Relaxed structures from a DFT study of B on Hf's site in HfZrO4 (P-1)

They can include metastable forms and reference structures, such as a clean host or a free molecule. Learned potentials proposed many of the starting structures, and made any amorphous part.

A periodic cell (BHf11O48Zr12, charge -1), relaxed in r2SCAN:
72
Lattice="-6.0065 5.1987 -5.2178 -6.0416 -5.2094 -5.2139 -3.3502 0.0228 10.493" pbc="T T T"
O -8.583 -0.86 -7.078
Zr -10.313 0.264 -6.725
Hf -7.386 -2.395 -6.275
Hf -7.343 2.827 -6.279
O -9.056 1.748 -6.006
O -6.457 -4.019 -5.272
O -10.975 -1.242 -5.328
O -6.262 1.328 -5.077
O -11.353 1.305 -5.024
O -8.188 -1.718 -4.434
O -8.077 3.513 -4.418
Hf -9.869 -2.807 -4.142
Hf -9.759 2.399 -4.108
Zr -6.882 -0.289 -3.695
Zr -12.073 -0.197 -3.649
O -8.613 0.895 -3.379
O -10.52 -1.342 -2.714
O -5.308 3.887 -2.73
O -5.436 -1.242 -2.559
O -5.827 1.413 -2.486
O -10.936 1.371 -2.444
O -5.953 -3.965 -2.328
O -7.766 -0.995 -1.812
O -2.507 -0.854 -1.792
O -7.689 4.284 -1.809
O -12.805 -0.86 -1.733
Zr -9.345 0.21 -1.496
Zr -4.292 0.188 -1.513
Hf -6.442 -2.384 -1.08
Hf -6.474 2.853 -1.091
O -3.129 1.791 -0.834
O -8.17 -3.516 -0.713
O -8.169 1.731 -0.746
O -10.046 -1.294 -0.086
O -4.883 -1.272 -0.045
O -5.419 1.282 0.139
O -10.473 1.263 0.169
O -7.249 -1.689 0.81
O -7.253 3.531 0.829
O -12.355 -1.733 0.856
Hf -8.952 -2.815 1.106
Hf -8.922 2.385 1.144
Zr -6.039 -0.213 1.545
Zr -0.843 -0.11 1.505
Zr -11.12 -0.266 1.571
O -7.755 0.896 1.848
O -2.638 0.928 1.815
O -12.862 1.013 1.795
O -7.719 -4.19 1.977
O -9.575 -1.358 2.518
O -4.434 -1.338 2.522
O -9.549 3.883 2.558
O -10.123 -3.846 2.692
O -10.064 1.374 2.788
O -4.952 1.369 2.751
O -6.761 -0.911 3.499
Zr -3.337 0.257 3.714
Zr -8.565 -4.952 3.789
Zr -8.51 0.239 3.791
Hf -5.493 -2.351 4.102
Hf -5.594 2.831 4.159
O -7.29 1.749 4.468
O -7.181 -3.534 4.72
O -4.049 -1.261 5.144
O -9.304 -1.141 5.081
O -9.076 3.934 5.17
O -4.491 1.28 5.354
B -6.873 -3.203 6.058
O -6.257 -1.977 6.147
Hf -8.059 2.421 6.378
Zr -5.16 -0.194 6.805
O -6.908 0.823 7.007

A periodic cell (BHf11O48Zr12, charge +1), relaxed in r2SCAN:
72
Lattice="-6.0065 5.1987 -5.2178 -6.0416 -5.2094 -5.2139 -3.3502 0.0228 10.493" pbc="T T T"
O -8.544 -0.868 -7.032
Zr -10.193 0.22 -6.728
Hf -7.317 -2.381 -6.255
Hf -7.339 2.836 -6.317
O -9.051 1.746 -5.996
O -10.954 -1.242 -5.304
O -6.539 -4.043 -5.249
O -11.401 1.295 -5.069
O -6.284 1.393 -5.086
O -8.192 -1.685 -4.428
O -8.131 3.517 -4.432
Hf -9.876 -2.768 -4.087
Hf -9.83 2.428 -4.136
Zr -6.998 -0.165 -3.806
Zr -12.086 -0.196 -3.619
O -5.091 -2.563 -3.36
O -8.671 0.894 -3.431
O -10.474 -1.316 -2.68
O -5.335 3.922 -2.723
O -5.732 -3.641 -2.548
O -5.799 1.354 -2.48
O -10.925 1.375 -2.422
O -7.422 -0.891 -1.879
O -2.524 -0.836 -1.77
O -7.638 4.368 -1.793
O -12.787 -0.842 -1.709
Zr -9.338 0.235 -1.481
Zr -4.176 0.339 -1.452
Hf -6.462 2.874 -1.074
Hf -6.568 -2.418 -0.892
O -8.151 1.741 -0.781
O -3.104 1.837 -0.807
O -8.193 -3.541 -0.68
O -4.936 -1.257 -0.201
O -9.99 -1.293 -0.095
O -10.455 1.244 0.141
O -5.387 1.321 0.166
O -7.258 3.547 0.819
O -12.321 -1.748 0.889
O -7.277 -1.689 0.865
Hf -8.941 2.411 1.127
Hf -9.013 -2.835 1.172
Zr -0.931 -0.178 1.453
Zr -11.106 -0.233 1.56
Zr -6.048 -0.169 1.554
O -7.75 0.923 1.837
O -2.651 0.941 1.832
O -12.805 0.952 1.853
O -7.704 -4.16 2.016
O -9.57 -1.354 2.541
O -4.469 -1.319 2.474
O -9.566 3.885 2.542
O -10.124 -3.84 2.723
O -10.059 1.383 2.773
O -4.965 1.387 2.769
O -6.766 -0.884 3.513
Zr -3.396 0.211 3.714
Zr -8.549 -4.912 3.841
Zr -8.488 0.276 3.774
Hf -5.63 -2.41 4.192
Hf -5.585 2.843 4.185
O -7.291 1.775 4.489
O -7.336 -3.471 4.854
O -4.094 -1.298 5.117
O -9.314 -1.063 5.093
O -9.097 3.94 5.17
O -4.497 1.261 5.369
O -6.265 -1.969 6.22
B -7.218 -3.071 6.338
Hf -8.045 2.444 6.376
Zr -5.18 -0.23 6.797
O -6.942 0.805 7.036

A periodic cell (BHf11O48Zr12, charge +3), relaxed in r2SCAN:
72
Lattice="-6.0065 5.1987 -5.2178 -6.0416 -5.2094 -5.2139 -3.3502 0.0228 10.493" pbc="T T T"
O -8.569 -0.845 -7.135
Zr -10.345 0.14 -6.56
Hf -7.396 -2.337 -6.322
Hf -7.396 2.766 -6.264
O -9.081 1.672 -6.033
O -10.928 -1.329 -5.243
O -6.076 -3.863 -5.104
O -6.229 1.286 -5.096
O -11.369 1.24 -4.977
O -8.099 -1.672 -4.499
O -8.127 3.47 -4.415
Hf -9.782 -2.849 -4.071
Hf -9.819 2.387 -4.09
Zr -6.94 -0.182 -3.681
Zr -12.03 -0.27 -3.615
Zr -6.87 4.932 -3.586
O -8.652 0.886 -3.362
O -5.173 -1.343 -2.96
O -10.431 -1.38 -2.654
O -5.276 3.807 -2.655
O -5.807 1.314 -2.456
O -10.962 1.335 -2.367
O -5.821 -4.035 -2.315
O -12.803 -0.992 -1.785
O -7.572 -0.959 -1.831
O -2.512 -0.917 -1.823
O -7.678 4.193 -1.808
Zr -14.548 0.035 -1.537
Zr -9.337 0.191 -1.471
Zr -4.204 0.213 -1.48
Hf -6.466 -2.492 -1.07
Hf -6.458 2.755 -1.027
O -8.137 -3.584 -0.685
O -8.148 1.66 -0.717
O -2.942 1.688 -0.746
O -4.912 -1.324 -0.163
O -9.96 -1.319 -0.042
O -10.516 1.256 0.203
O -5.295 1.267 0.163
O -7.217 -1.749 0.796
O -12.377 -1.596 0.821
O -7.258 3.516 0.803
Hf -8.92 2.371 1.128
Hf -8.876 -2.87 1.16
Zr -10.979 -0.303 1.541
Zr -6.025 -0.259 1.516
O -7.713 0.913 1.865
O -2.523 0.928 1.888
O -7.687 -4.275 1.981
O -4.46 -1.368 2.523
O -9.569 3.828 2.539
O -9.546 -1.381 2.572
O -10.079 -3.884 2.828
O -10.067 1.334 2.776
O -4.885 1.326 2.782
O -6.803 -0.982 3.398
Zr -8.411 0.296 3.742
Zr -3.342 0.192 3.751
Hf -5.585 -2.376 4.182
Hf -5.511 2.795 4.193
O -7.205 1.703 4.531
O -7.247 -3.738 4.743
O -4.133 -1.314 5.173
O -8.957 -1.227 5.222
O -9.154 3.941 5.209
O -4.437 1.281 5.41
O -8.109 -3.489 5.886
O -6.612 -1.56 5.994
B -7.988 -1.592 6.25
Hf -8.012 2.422 6.382
Zr -5.159 -0.172 6.812
O -6.808 0.983 7.136

A periodic cell (BHf11O48Zr12, atomic moments summing to 0.9 μB), relaxed in r2SCAN:
72
Lattice="-6.0065 5.1987 -5.2178 -6.0416 -5.2094 -5.2139 -3.3502 0.0228 10.493" pbc="T T T"
O -8.596 -0.867 -7.07
Zr -10.268 0.264 -6.717
Hf -7.358 -2.368 -6.289
Hf -7.332 2.852 -6.291
O -9.044 1.744 -5.986
O -10.975 -1.244 -5.308
O -6.546 -4.014 -5.245
O -6.269 1.381 -5.083
O -11.361 1.304 -4.989
O -8.206 -1.693 -4.447
O -8.108 3.528 -4.423
Hf -9.886 -2.784 -4.103
Hf -9.782 2.418 -4.112
Zr -6.962 -0.224 -3.809
Zr -12.085 -0.194 -3.614
O -4.954 -2.22 -3.362
O -8.629 0.876 -3.415
O -10.48 -1.329 -2.693
O -5.339 3.829 -2.712
O -5.798 1.283 -2.484
O -10.89 1.366 -2.394
O -5.964 -3.959 -2.319
O -7.436 -0.954 -1.896
O -2.498 -0.831 -1.779
O -7.702 4.276 -1.806
O -12.773 -0.813 -1.692
Zr -9.313 0.212 -1.48
Zr -4.179 0.298 -1.463
Hf -6.463 2.85 -1.083
Hf -6.526 -2.509 -0.979
O -8.138 1.701 -0.76
O -3.127 1.82 -0.826
O -8.204 -3.556 -0.669
O -4.933 -1.282 -0.22
O -10.006 -1.29 -0.108
O -10.457 1.251 0.149
O -5.391 1.301 0.156
O -7.27 -1.701 0.819
O -7.254 3.543 0.825
O -12.34 -1.733 0.872
Hf -8.943 2.411 1.13
Hf -8.994 -2.81 1.153
Zr -6.061 -0.205 1.52
Zr -0.878 -0.132 1.506
Zr -11.166 -0.204 1.559
O -7.755 0.917 1.83
O -2.662 0.934 1.828
O -12.86 1.034 1.865
O -7.693 -4.144 2.031
O -9.602 -1.323 2.501
O -4.486 -1.325 2.463
O -9.539 3.901 2.549
O -10.106 -3.817 2.724
O -10.063 1.402 2.777
O -4.972 1.382 2.761
O -6.776 -0.896 3.489
Zr -3.386 0.21 3.702
Zr -8.492 0.278 3.752
Zr -8.532 -4.869 3.872
Hf -5.613 -2.402 4.19
Hf -5.584 2.844 4.176
O -7.289 1.773 4.471
O -7.35 -3.393 4.856
O -9.343 -1.066 5.035
O -4.062 -1.288 5.11
O -9.082 3.963 5.183
O -4.501 1.278 5.366
O -6.184 -1.927 6.2
B -7.242 -2.932 6.384
Hf -8.046 2.419 6.375
Zr -5.13 -0.204 6.795
O -6.912 0.808 7.032

A periodic cell (BHf11O48Zr12, charge +2, atomic moments summing to 0.9 μB), relaxed in r2SCAN:
72
Lattice="-6.0065 5.1987 -5.2178 -6.0416 -5.2094 -5.2139 -3.3502 0.0228 10.493" pbc="T T T"
O -8.572 -0.823 -7.133
Zr -10.336 0.127 -6.559
Hf -7.374 -2.421 -6.292
Hf -7.382 2.775 -6.269
O -9.079 1.685 -6.032
O -6.449 -4.029 -5.241
O -10.956 -1.319 -5.245
O -6.226 1.24 -5.098
O -11.357 1.25 -4.959
O -8.125 -1.681 -4.498
O -8.104 3.478 -4.423
Hf -9.82 -2.845 -4.086
Hf -9.787 2.382 -4.089
Zr -6.909 -0.24 -3.698
Zr -12.061 -0.245 -3.585
O -8.623 0.877 -3.364
O -5.165 -1.41 -2.961
O -10.453 -1.367 -2.66
O -5.275 3.814 -2.669
O -5.816 1.31 -2.467
O -10.925 1.344 -2.359
O -5.827 -4.048 -2.302
O -7.562 -0.973 -1.835
O -2.506 -0.912 -1.828
O -7.682 4.205 -1.817
O -12.811 -0.94 -1.739
Zr -14.599 0.12 -1.46
Zr -9.319 0.19 -1.472
Zr -4.214 0.21 -1.501
Hf -6.438 -2.494 -1.072
Hf -6.474 2.778 -1.047
O -3.04 1.739 -0.789
O -8.107 -3.601 -0.67
O -8.153 1.667 -0.707
O -4.901 -1.323 -0.161
O -9.961 -1.313 -0.048
O -10.516 1.263 0.222
O -5.334 1.263 0.156
O -7.224 -1.728 0.779
O -12.361 -1.623 0.837
O -7.264 3.532 0.817
Hf -8.879 -2.863 1.14
Hf -8.918 2.379 1.151
Zr -6.026 -0.256 1.511
Zr -10.982 -0.309 1.565
Zr -0.841 -0.208 1.568
O -7.722 0.906 1.875
O -2.555 0.936 1.877
O -7.672 -4.204 2.058
O -4.448 -1.361 2.515
O -9.544 -1.381 2.578
O -9.555 3.858 2.556
O -10.094 -3.862 2.741
O -10.057 1.342 2.787
O -4.906 1.34 2.767
O -6.792 -0.991 3.386
Zr -3.328 0.204 3.727
Zr -8.412 0.26 3.763
Hf -5.551 -2.36 4.182
Hf -5.534 2.81 4.19
O -7.21 1.696 4.523
O -7.234 -3.652 4.817
O -8.96 -1.313 5.21
O -4.098 -1.309 5.17
O -9.11 3.888 5.203
O -4.432 1.283 5.372
O -6.574 -1.496 5.963
O -7.85 -3.387 6.057
B -7.959 -1.791 6.236
Hf -8.02 2.412 6.385
Zr -5.151 -0.163 6.795
O -6.813 0.972 7.127

A periodic cell (BHf11O48Zr12, charge +1), relaxed in r2SCAN:
72
Lattice="-6.0065 5.1987 -5.2178 -6.0416 -5.2094 -5.2139 -3.3502 0.0228 10.493" pbc="T T T"
O -8.642 -0.853 -7.12
Zr -10.336 0.248 -6.701
Hf -7.36 -2.394 -6.325
Hf -7.385 2.786 -6.272
O -9.063 1.708 -5.963
O -6.406 -4.021 -5.284
O -10.973 -1.289 -5.324
O -6.264 1.306 -5.094
O -11.349 1.275 -4.986
O -8.185 -1.722 -4.497
O -8.129 3.531 -4.441
Hf -9.856 -2.84 -4.154
Hf -9.758 2.379 -4.089
Zr -6.872 -0.321 -3.793
Zr -11.986 -0.262 -3.649
O -8.564 0.845 -3.411
O -4.952 -1.749 -2.837
O -10.474 -1.353 -2.725
O -5.347 3.813 -2.724
O -5.804 1.258 -2.492
O -10.845 1.346 -2.43
O -6.056 -4.087 -2.245
O -7.519 -1.014 -1.895
O -2.477 -0.894 -1.866
O -12.816 -0.835 -1.777
O -7.753 4.196 -1.845
Zr -9.276 0.195 -1.517
Zr -4.225 0.189 -1.509
Zr -14.689 0.121 -1.442
Hf -6.476 2.817 -1.108
Hf -6.458 -2.5 -1.021
O -3.076 1.707 -0.833
O -8.157 1.683 -0.743
O -8.138 -3.631 -0.551
O -10.046 -1.26 -0.118
O -4.924 -1.298 -0.123
O -10.556 1.318 0.129
O -5.389 1.281 0.123
O -12.417 -1.622 0.812
O -7.305 -1.646 0.781
O -7.284 3.597 0.789
Hf -9.049 -2.693 1.085
Hf -8.95 2.4 1.103
Zr -6.065 -0.194 1.515
Zr -0.866 -0.14 1.51
Zr -11.241 -0.133 1.559
O -7.769 0.944 1.83
O -2.614 0.945 1.856
O -13.014 1.34 1.923
O -7.532 -3.948 2.14
O -4.493 -1.358 2.509
O -9.673 -1.269 2.47
O -9.543 3.911 2.491
O -10.083 -3.84 2.634
O -4.945 1.38 2.73
O -10.095 1.417 2.752
O -7.44 -3.383 3.504
O -6.739 -0.806 3.483
Zr -3.35 0.235 3.708
Zr -8.501 0.261 3.745
Hf -5.558 -2.356 4.081
Hf -5.616 2.841 4.145
O -7.307 1.781 4.463
O -9.29 -1.159 5.02
O -4.109 -1.253 5.12
O -9.13 3.894 5.17
O -4.527 1.337 5.323
O -6.468 -1.835 6.044
Hf -8.06 2.401 6.366
Zr -5.175 -0.171 6.717
B -7.319 -2.483 6.96
O -6.875 0.876 7.029

A periodic cell (BHf11O48Zr12, charge +1), relaxed in r2SCAN:
72
Lattice="-6.0065 5.1987 -5.2178 -6.0416 -5.2094 -5.2139 -3.3502 0.0228 10.493" pbc="T T T"
O -8.557 -0.825 -7.09
Zr -10.317 0.282 -6.733
Hf -7.407 -2.328 -6.335
Hf -7.322 2.81 -6.301
O -9.034 1.746 -6.031
O -10.928 -1.253 -5.34
O -6.042 -3.836 -5.129
O -6.205 1.168 -5.121
O -11.323 1.307 -5.04
O -8.075 -1.688 -4.485
O -8.032 3.508 -4.426
Hf -9.797 -2.798 -4.138
Hf -9.716 2.406 -4.121
Zr -12.025 -0.209 -3.705
Zr -6.844 -0.276 -3.617
O -8.564 0.904 -3.372
O -10.456 -1.356 -2.725
O -5.299 3.867 -2.728
O -5.424 -1.224 -2.5
O -10.926 1.36 -2.498
O -5.782 1.406 -2.487
O -5.967 -3.963 -2.302
O -2.486 -0.91 -1.865
O -7.735 -0.958 -1.778
O -7.663 4.296 -1.785
O -12.682 -0.776 -1.701
Zr -14.449 0.17 -1.493
Zr -9.337 0.219 -1.506
Zr -4.256 0.164 -1.511
Hf -6.417 -2.384 -1.05
Hf -6.45 2.832 -1.078
O -2.992 1.742 -0.832
O -8.184 -3.44 -0.748
O -8.188 1.754 -0.742
O -10.011 -1.235 -0.055
O -4.835 -1.256 -0.016
O -10.553 1.33 0.132
O -5.331 1.299 0.138
O -7.21 3.479 0.843
O -12.325 -1.746 0.881
O -7.17 -1.715 0.879
Hf -8.877 -2.765 1.123
Hf -8.917 2.392 1.143
Zr -11.126 -0.191 1.529
Zr -5.968 -0.183 1.568
Zr -0.797 -0.127 1.555
O -12.993 0.932 1.639
O -7.783 -4.357 1.791
O -7.736 0.878 1.842
O -2.583 0.928 1.826
O -4.391 -1.365 2.559
O -9.559 -1.314 2.561
O -9.49 3.89 2.565
O -10.052 1.386 2.746
O -10.078 -3.818 2.766
O -4.893 1.374 2.754
O -6.643 -0.792 3.564
Zr -3.313 0.267 3.734
Zr -8.412 0.223 3.754
Hf -5.515 -2.43 4.044
O -7.412 -3.237 4.245
Hf -5.529 2.835 4.174
O -7.285 1.829 4.418
O -8.894 -1.475 5.182
O -9.088 3.946 5.163
O -4.275 -1.265 5.266
B -8.243 -2.819 5.397
O -4.442 1.35 5.372
Hf -8.024 2.414 6.348
O -7.306 -2.866 6.575
Zr -5.036 -0.031 6.878
O -6.88 0.794 6.969

A periodic cell (BHf11O48Zr12, atomic moments summing to 0.8 μB), relaxed in r2SCAN:
72
Lattice="-6.0065 5.1987 -5.2178 -6.0416 -5.2094 -5.2139 -3.3502 0.0228 10.493" pbc="T T T"
O -8.627 -0.842 -7.119
Zr -10.328 0.262 -6.707
Hf -7.364 -2.388 -6.318
Hf -7.356 2.814 -6.281
O -9.056 1.726 -5.975
O -6.443 -4.009 -5.281
O -10.979 -1.27 -5.327
O -6.258 1.329 -5.099
O -11.354 1.294 -5.01
O -8.182 -1.723 -4.473
O -8.103 3.508 -4.427
Hf -9.868 -2.824 -4.151
Hf -9.767 2.394 -4.103
Zr -6.889 -0.286 -3.793
Zr -12.048 -0.241 -3.664
O -8.592 0.847 -3.429
O -4.958 -1.745 -2.825
O -10.462 -1.353 -2.719
O -5.339 3.818 -2.731
O -5.809 1.273 -2.504
O -10.884 1.348 -2.439
O -6.052 -4.083 -2.264
O -7.492 -0.948 -1.877
O -12.806 -0.874 -1.788
O -2.481 -0.869 -1.832
O -7.738 4.229 -1.827
Zr -9.305 0.195 -1.522
Zr -4.222 0.212 -1.512
Hf -6.456 -2.486 -1.061
Hf -6.48 2.822 -1.11
O -8.175 1.697 -0.777
O -3.1 1.753 -0.849
O -8.216 -3.495 -0.732
O -10.04 -1.252 -0.114
O -4.912 -1.28 -0.13
O -10.538 1.305 0.136
O -5.398 1.284 0.113
O -7.252 -1.719 0.808
O -12.404 -1.624 0.812
O -7.26 3.522 0.787
Hf -8.994 -2.761 1.087
Hf -8.949 2.403 1.102
Zr -6.056 -0.206 1.51
Zr -0.866 -0.135 1.491
Zr -11.197 -0.161 1.554
O -7.781 0.905 1.803
O -2.654 0.904 1.796
O -7.742 -4.242 1.872
O -13.012 1.348 1.936
O -4.485 -1.351 2.496
O -9.644 -1.297 2.466
O -9.562 3.884 2.5
O -10.116 -3.817 2.664
O -4.961 1.378 2.722
O -10.088 1.403 2.757
O -6.743 -0.823 3.471
Zr -8.627 -5.005 3.746
Zr -3.364 0.227 3.688
Zr -8.492 0.262 3.74
O -7.36 -3.415 4.069
Hf -5.581 -2.374 4.121
Hf -5.591 2.847 4.14
O -7.289 1.771 4.457
O -9.302 -1.133 5.025
O -4.095 -1.252 5.137
O -9.109 3.922 5.158
O -4.512 1.314 5.329
O -6.433 -1.814 6.108
Hf -8.05 2.414 6.352
Zr -5.15 -0.167 6.743
B -7.306 -2.482 6.981
O -6.873 0.884 7.029

A periodic cell (BHf23O96Zr24, charge -1), relaxed in r2SCAN:
144
Lattice="4.2063 -10.4216 -5.2528 -4.2767 -10.3946 5.2606 -6.9153 -0.0147 -10.4522" pbc="T T T"
Zr -3.552 -10.571 -14.192
O -2.608 -9.2 -12.83
O -4.36 -11.346 -12.266
O -4.411 -6.178 -12.285
Zr -0.974 -10.162 -12.005
Hf -3.174 -12.803 -11.562
Hf -3.114 -7.612 -11.591
O -4.869 -8.696 -11.255
O -4.868 -13.906 -11.247
O -1.593 -11.686 -10.596
O -6.715 -6.498 -10.566
O -6.644 -1.329 -10.563
O -6.719 -11.692 -10.55
O -2.024 -9.139 -10.313
O -3.892 -6.942 -9.672
O -3.898 -12.172 -9.638
Hf -5.634 -13.235 -9.357
Hf -5.589 -8.034 -9.398
Hf -0.472 -8.036 -9.368
Hf -5.598 -2.824 -9.364
Zr -7.816 -15.912 -8.921
Zr -2.745 -15.856 -8.918
Zr -7.857 -10.628 -8.903
Zr -2.7 -10.645 -8.942
Zr -7.838 -5.427 -8.935
Zr -2.689 -5.45 -8.94
O -4.48 -14.816 -8.698
O 0.689 -9.56 -8.675
O -4.429 -9.543 -8.656
O -4.415 -4.33 -8.647
O -1.132 -11.802 -7.967
O -6.227 -6.554 -7.969
O -6.206 -1.363 -7.958
O -6.261 -11.742 -7.947
O -1.114 -6.58 -7.947
O -6.367 -16.875 -7.796
O -1.661 -14.302 -7.742
O -6.752 -14.22 -7.716
O -1.612 -9.071 -7.715
O -6.724 -9.044 -7.717
O -6.733 -3.856 -7.711
O 1.695 -11.307 -7.054
O -3.442 -16.493 -7.019
O -8.575 -11.288 -6.99
O -3.421 -11.291 -7.013
O -8.551 -6.13 -6.979
O -3.427 -6.094 -7.021
Zr -5.227 -15.452 -6.746
Zr -5.143 -10.206 -6.741
Zr -0.024 -10.193 -6.745
Zr -5.136 -4.966 -6.744
Hf -7.295 -7.571 -6.382
Hf -2.29 -18.021 -6.318
Hf -7.405 -12.8 -6.303
Hf -2.271 -12.825 -6.309
Hf -2.242 -7.601 -6.311
O 1.119 -8.663 -6.055
O -3.999 -19.094 -6.02
O -9.101 -13.895 -5.991
O -3.989 -13.883 -6.04
O -3.971 -8.667 -6.032
O -3.949 -3.463 -6.034
O -8.97 -8.76 -5.749
O -0.715 -16.906 -5.36
O -5.82 -16.911 -5.275
O -5.813 -11.713 -5.327
O -0.693 -11.698 -5.343
O -5.849 -6.486 -5.344
O -0.695 -6.481 -5.341
O -6.313 -14.355 -5.097
O -1.166 -14.342 -5.114
O -6.257 -9.165 -5.104
O -1.182 -9.139 -5.103
O -6.266 -3.937 -5.093
O -1.142 -3.922 -5.115
O -3.026 -17.366 -4.421
O -3.018 -12.16 -4.418
O -8.144 -12.138 -4.396
O 2.129 -12.141 -4.441
B -8.674 -8.432 -4.414
O 2.094 -6.959 -4.439
O -3.016 -6.938 -4.42
O -2.995 -1.734 -4.44
O -8.056 -7.204 -4.325
Hf -4.724 -13.26 -4.146
Hf 0.423 -13.222 -4.143
Hf -4.711 -8.036 -4.124
Hf 0.406 -8.031 -4.144
Hf -4.709 -2.816 -4.136
Zr -1.831 -15.856 -3.696
Zr -6.893 -10.688 -3.689
Zr -1.813 -10.646 -3.703
Zr -1.809 -5.424 -3.708
O -8.637 -9.413 -3.461
O -3.565 -14.75 -3.422
O 1.571 -14.743 -3.434
O -3.547 -9.535 -3.417
O 1.567 -9.544 -3.442
O -3.542 -4.32 -3.42
O -0.247 -16.973 -2.752
O -5.352 -11.778 -2.715
O -0.243 -11.778 -2.727
O -5.355 -6.57 -2.726
O -0.251 -6.565 -2.735
O -0.762 -19.456 -2.549
O -5.871 -14.255 -2.472
O -0.743 -14.262 -2.485
O -5.846 -9.064 -2.48
O -0.733 -9.062 -2.487
O -0.716 -3.839 -2.5
O -2.579 -16.502 -1.803
O -7.69 -11.272 -1.819
O -2.546 -11.293 -1.792
O -2.545 -6.092 -1.792
Zr -4.275 -15.394 -1.493
Zr 0.816 -15.396 -1.49
Zr -4.26 -10.186 -1.492
Zr 0.872 -10.194 -1.523
Zr -4.257 -4.983 -1.498
Zr 0.889 -4.987 -1.541
Hf -6.512 -12.78 -1.063
Hf -1.363 -12.798 -1.067
Hf -1.352 -7.593 -1.078
Hf -1.337 -2.378 -1.065
Hf -1.361 -18.012 -1.032
O -3.089 -13.868 -0.777
O -3.055 -8.698 -0.759
O -3.053 -3.468 -0.792
O 0.047 -16.773 -0.177
O -4.946 -11.676 -0.09
O -0.454 -19.647 -0.026
O -0.287 -14.277 0.143
O -5.396 -9.125 0.126
O -0.275 -9.123 0.13
O -0.247 -3.929 0.122
O -2.157 -12.085 0.814
O -2.119 -6.915 0.808
Hf -3.837 -13.226 1.121
Hf -3.835 -8.006 1.114
Zr -6.065 -10.615 1.55
O -2.66 -14.711 1.825
O -2.598 -9.412 1.944
O -4.465 -11.732 2.541
Zr -3.435 -10.167 3.775
